Relaxed structures from a DFT study of gaseous Ru(allyl)Br(CO); name: (allyl)bromo(carbonyl)ruthenium

They can include metastable forms and fragments. An ion may have rearranged or come apart. Learned potentials proposed many of the starting structures.

The neutral form of Ru(allyl)Br(CO) (1 Br, 4 C, 5 H, 1 O and 1 Ru atoms, singlet), relaxed in ωB97X-D3(BJ):
12
pbc="F F F"
Ru -0.786 0.472 -0.55
C -0.463 -0.383 1.342
C 0.692 -0.606 0.554
C 0.502 -1.181 -0.725
H -0.393 0.232 2.231
H -1.238 -1.15 1.376
H 1.614 -0.083 0.783
H -0.206 -2.003 -0.838
H 1.319 -1.184 -1.437
Br -2.613 1.422 -1.755
C 0.4 1.809 -0.51
O 1.173 2.654 -0.472

The cation of Ru(allyl)Br(CO) (1 Br, 4 C, 5 H, 1 O and 1 Ru atoms, charge +1, doublet), relaxed in ωB97X-D3(BJ):
12
pbc="F F F"
Ru -0.62 0.404 -0.856
C -0.45 -0.217 1.137
C 0.74 -0.692 0.494
C 0.539 -1.487 -0.623
H -0.372 0.551 1.897
H -1.29 -0.901 1.257
H 1.706 -0.245 0.701
H -0.334 -2.139 -0.679
H 1.349 -1.705 -1.311
Br -2.527 1.636 -1.324
C 0.337 1.934 -0.477
O 0.922 2.861 -0.214

The anion of Ru(allyl)Br(CO) (1 Br, 4 C, 5 H, 1 O and 1 Ru atoms, charge -1, doublet), relaxed in ωB97X-D3(BJ):
12
pbc="F F F"
Ru 0.501 0.017 0.784
C 0.163 -1.42 -0.883
C -0.848 -0.438 -0.783
C -0.49 0.936 -0.863
H -0.077 -2.459 -0.689
H 1.015 -1.25 -1.539
H -1.847 -0.714 -0.449
H -1.258 1.69 -0.72
H 0.298 1.226 -1.562
Br 2.012 -1.459 2.209
C 0.36 1.466 1.919
O 0.171 2.405 2.577
